Relaxed surfaces of C6B25N25 (Pm)

Miller indices refer to the conventional cell with roughly a = 10.7 Å, b = 5.0 Å, c = 9.8 Å, beta = 107.9°. A slab's termination, or an adsorbate's site, needn't be the most stable one. Unless it was free, the lattice is the bulk crystal's, which may come from another functional.

A (10-2) slab (75 B, 18 C and 75 N atoms), relaxed in r2SCAN+rVV10 with the first 68 atoms held:
168
Lattice="4.9924 0 0 0 20.457 0 0 0 27.4377" pbc="T T F"
C 1.218 18.18 10.842
C 3.775 18.18 10.842
C 1.233 19.567 11.064
C 3.759 19.567 11.064
C 0 20.273 11.177
N 2.496 20.256 11.177
B 0 1.3 11.432
B 2.496 1.257 11.425
N 1.258 1.986 11.547
N 3.734 1.986 11.547
B 1.254 3.413 11.789
B 3.738 3.413 11.789
N 0 4.118 11.906
N 2.496 4.128 11.907
B 0 5.547 12.143
B 2.496 5.553 12.144
N 1.247 6.26 12.259
N 3.745 6.26 12.259
B 1.247 7.687 12.493
B 3.745 7.687 12.493
N 0 8.401 12.596
N 2.496 8.4 12.601
B 0 9.823 12.835
B 2.496 9.824 12.83
N 1.248 10.539 12.943
N 3.744 10.539 12.943
B 1.248 11.963 13.173
B 3.744 11.963 13.173
N 0 12.677 13.286
N 2.496 12.678 13.284
B 0 14.101 13.523
B 2.496 14.102 13.521
N 1.248 14.815 13.637
N 3.744 14.815 13.637
B 1.248 16.238 13.887
B 3.745 16.238 13.887
N 0 16.948 14.012
N 2.496 16.948 14.008
B 0 18.373 14.243
B 2.496 18.372 14.244
N 1.249 19.086 14.36
N 3.743 19.086 14.36
B 1.249 0.053 14.577
B 3.743 0.053 14.577
N 0 0.765 14.685
N 2.496 0.775 14.679
B 0 2.186 14.905
B 2.496 2.2 14.905
N 1.239 2.91 15.012
N 3.753 2.91 15.012
B 1.243 4.333 15.239
B 3.749 4.333 15.239
N 2.496 5.008 15.344
N 0 5.086 15.352
B 2.496 6.413 15.565
C 0 6.485 15.57
C 1.218 7.169 15.677
C 3.775 7.169 15.677
C 1.233 8.555 15.899
C 3.759 8.555 15.899
N 2.496 9.244 16.012
C 0 9.262 16.012
B 0 10.746 16.267
B 2.496 10.703 16.261
N 1.258 11.431 16.383
N 3.734 11.431 16.383
B 1.254 12.858 16.625
B 3.738 12.858 16.625
B 0 12.25 6.744
B 2.496 12.257 6.745
N 1.248 12.967 6.803
N 3.745 12.967 6.803
B 1.248 14.427 6.986
B 3.744 14.427 6.986
N 0 15.131 7.075
N 2.496 15.131 7.075
B 0 16.569 7.292
B 2.496 16.569 7.292
N 1.248 17.275 7.397
N 3.744 17.275 7.397
B 1.248 18.707 7.628
B 3.745 18.707 7.628
N 0 19.416 7.728
N 2.496 19.416 7.733
B 0 0.384 7.972
B 2.496 0.386 7.967
N 1.248 1.097 8.082
N 3.744 1.097 8.082
B 1.248 2.522 8.317
B 3.744 2.522 8.317
N 0 3.234 8.432
N 2.496 3.234 8.431
B 0 4.659 8.667
B 2.496 4.66 8.666
N 1.248 5.372 8.782
N 3.744 5.372 8.782
B 1.248 6.796 9.019
B 3.744 6.796 9.019
N 0 7.508 9.137
N 2.496 7.508 9.137
B 0 8.929 9.381
B 2.496 8.928 9.381
N 1.249 9.641 9.506
N 3.744 9.641 9.506
B 1.249 11.06 9.734
B 3.743 11.06 9.734
N 0 11.776 9.846
N 2.496 11.784 9.847
B 0 13.193 10.083
B 2.496 13.207 10.086
N 1.239 13.919 10.188
N 3.753 13.919 10.188
B 1.243 15.343 10.415
B 3.749 15.343 10.415
N 2.496 16.018 10.514
N 0 16.096 10.522
B 2.496 17.425 10.733
C 0 17.498 10.736
N 0 13.563 16.738
N 2.496 13.573 16.74
B 0 14.994 16.972
B 2.496 15 16.974
N 1.247 15.707 17.085
N 3.745 15.707 17.085
B 1.247 17.135 17.324
B 3.745 17.135 17.324
N 0 17.848 17.426
N 2.496 17.846 17.436
B 0 19.271 17.675
B 2.496 19.27 17.684
N 1.248 19.985 17.788
N 3.745 19.985 17.788
B 1.249 0.949 18.034
B 3.744 0.949 18.034
N 2.496 1.664 18.148
N 0 1.663 18.153
B 0 3.086 18.39
B 2.496 3.087 18.388
N 1.248 3.801 18.506
N 3.744 3.801 18.506
B 1.248 5.224 18.755
B 3.745 5.224 18.755
N 0 5.935 18.882
N 2.496 5.935 18.878
B 0 7.36 19.11
B 2.496 7.359 19.111
N 1.249 8.074 19.229
N 3.743 8.074 19.229
B 1.249 9.499 19.436
B 3.744 9.499 19.436
N 0 10.214 19.544
N 2.496 10.222 19.537
B 0 11.637 19.753
B 2.496 11.649 19.753
N 1.241 12.36 19.861
N 3.752 12.36 19.861
B 1.244 13.785 20.081
B 3.748 13.785 20.081
N 0 14.531 20.195
N 2.496 14.465 20.188
C 0 15.934 20.406
B 2.496 15.882 20.4
C 1.209 16.612 20.502
C 3.784 16.612 20.502
C 1.313 18.064 20.697
C 3.68 18.064 20.697
C 0 18.474 20.742
N 2.496 18.724 20.774

A (10-2) slab (75 B, 18 C and 75 N atoms), relaxed in r2SCAN+rVV10 with the first 68 atoms held:
168
Lattice="4.9924 0 0 0 20.457 0 0 0 27.4734" pbc="T T F"
N 1.239 4.477 10.873
N 3.753 4.477 10.873
B 1.243 5.899 11.099
B 3.749 5.899 11.099
N 2.496 6.574 11.204
N 0 6.653 11.213
B 2.496 7.98 11.425
C 0 8.052 11.43
C 1.218 8.735 11.538
C 3.775 8.735 11.538
C 1.233 10.122 11.759
C 3.759 10.122 11.759
C 0 10.828 11.872
N 2.496 10.811 11.873
B 0 12.312 12.128
B 2.496 12.269 12.121
N 1.258 12.997 12.243
N 3.734 12.997 12.243
B 1.254 14.424 12.485
B 3.738 14.424 12.485
N 0 15.129 12.601
N 2.496 15.14 12.603
B 0 16.558 12.839
B 2.496 16.565 12.84
N 1.247 17.272 12.955
N 3.745 17.272 12.955
B 1.247 18.699 13.189
B 3.745 18.699 13.189
N 0 19.413 13.292
N 2.496 19.411 13.297
B 0 0.378 13.531
B 2.496 0.379 13.526
N 1.248 1.094 13.638
N 3.744 1.094 13.638
B 1.248 2.517 13.868
B 3.744 2.517 13.868
N 0 3.232 13.982
N 2.496 3.232 13.98
B 0 4.656 14.218
B 2.496 4.656 14.217
N 1.248 5.369 14.333
N 3.744 5.369 14.333
B 1.248 6.793 14.583
B 3.745 6.793 14.583
N 0 7.503 14.707
N 2.496 7.503 14.704
B 0 8.928 14.939
B 2.496 8.927 14.94
N 1.249 9.64 15.056
N 3.743 9.64 15.056
B 1.249 11.064 15.273
B 3.743 11.064 15.273
N 0 11.777 15.38
N 2.496 11.786 15.375
B 0 13.198 15.6
B 2.496 13.212 15.601
N 1.239 13.922 15.708
N 3.753 13.922 15.708
B 1.243 15.344 15.935
B 3.749 15.344 15.935
N 2.496 16.02 16.04
N 0 16.098 16.048
B 2.496 17.425 16.261
C 0 17.497 16.266
C 1.218 18.18 16.373
C 3.775 18.18 16.373
C 1.233 19.567 16.595
C 3.759 19.567 16.595
C 0 18.946 6.66
B 2.496 19.241 6.713
C 1.163 19.703 6.753
C 3.829 19.703 6.753
C 1.236 0.678 6.951
C 3.757 0.678 6.951
C 0 1.374 7.049
N 2.496 1.361 7.054
B 2.496 2.836 7.296
B 0 2.871 7.296
N 1.257 3.551 7.403
N 3.735 3.551 7.403
B 1.253 4.987 7.644
B 3.739 4.987 7.644
N 0 5.687 7.753
N 2.496 5.696 7.755
B 0 7.122 7.988
B 2.496 7.128 7.989
N 1.247 7.831 8.098
N 3.745 7.831 8.098
B 1.247 9.263 8.329
B 3.745 9.263 8.329
N 0 9.973 8.427
N 2.496 9.972 8.432
B 0 11.398 8.667
B 2.496 11.399 8.662
N 1.248 12.112 8.774
N 3.744 12.112 8.774
B 1.248 13.536 9.006
B 3.744 13.536 9.006
N 0 14.25 9.12
N 2.496 14.25 9.121
B 0 15.672 9.362
B 2.496 15.671 9.365
N 1.248 16.384 9.487
N 3.744 16.384 9.487
B 1.245 17.801 9.743
B 3.747 17.801 9.743
N 0 18.513 9.886
N 2.496 18.517 9.852
B 0 19.934 10.121
B 2.496 19.935 10.114
N 1.249 0.194 10.226
N 3.743 0.194 10.226
B 1.249 1.617 10.45
B 3.743 1.617 10.45
N 0 2.331 10.549
N 2.496 2.34 10.542
B 0 3.753 10.772
B 2.496 3.767 10.772
C 0 20.274 16.708
N 2.496 20.255 16.707
B 0 1.303 16.964
B 2.496 1.26 16.957
N 1.258 1.987 17.072
N 3.734 1.987 17.072
B 1.254 3.419 17.31
B 3.738 3.419 17.31
N 0 4.123 17.414
N 2.496 4.133 17.415
B 0 5.558 17.652
B 2.496 5.565 17.652
N 1.247 6.271 17.736
N 3.745 6.271 17.736
B 1.248 7.685 18.016
B 3.745 7.685 18.016
N 0 8.397 18.14
N 2.496 8.397 18.139
B 0 9.816 18.384
B 2.496 9.815 18.384
N 1.248 10.531 18.498
N 3.744 10.531 18.498
B 1.248 11.954 18.725
B 3.744 11.954 18.725
N 0 12.669 18.836
N 2.496 12.67 18.834
B 0 14.092 19.072
B 2.496 14.092 19.071
N 1.248 14.805 19.188
N 3.744 14.805 19.188
B 1.248 16.226 19.447
B 3.745 16.226 19.447
N 0 16.934 19.578
N 2.496 16.935 19.573
B 0 18.359 19.817
B 2.496 18.359 19.818
N 1.248 19.069 19.937
N 3.744 19.069 19.937
B 1.248 0.041 20.143
B 3.745 0.041 20.143
N 0 0.754 20.241
N 2.496 0.755 20.234
B 0 2.197 20.405
B 2.496 2.197 20.403
N 1.248 2.901 20.47
N 3.744 2.901 20.47
B 1.248 4.397 20.543
B 3.744 4.397 20.543
N 0 5.047 20.532
N 2.496 5.048 20.533
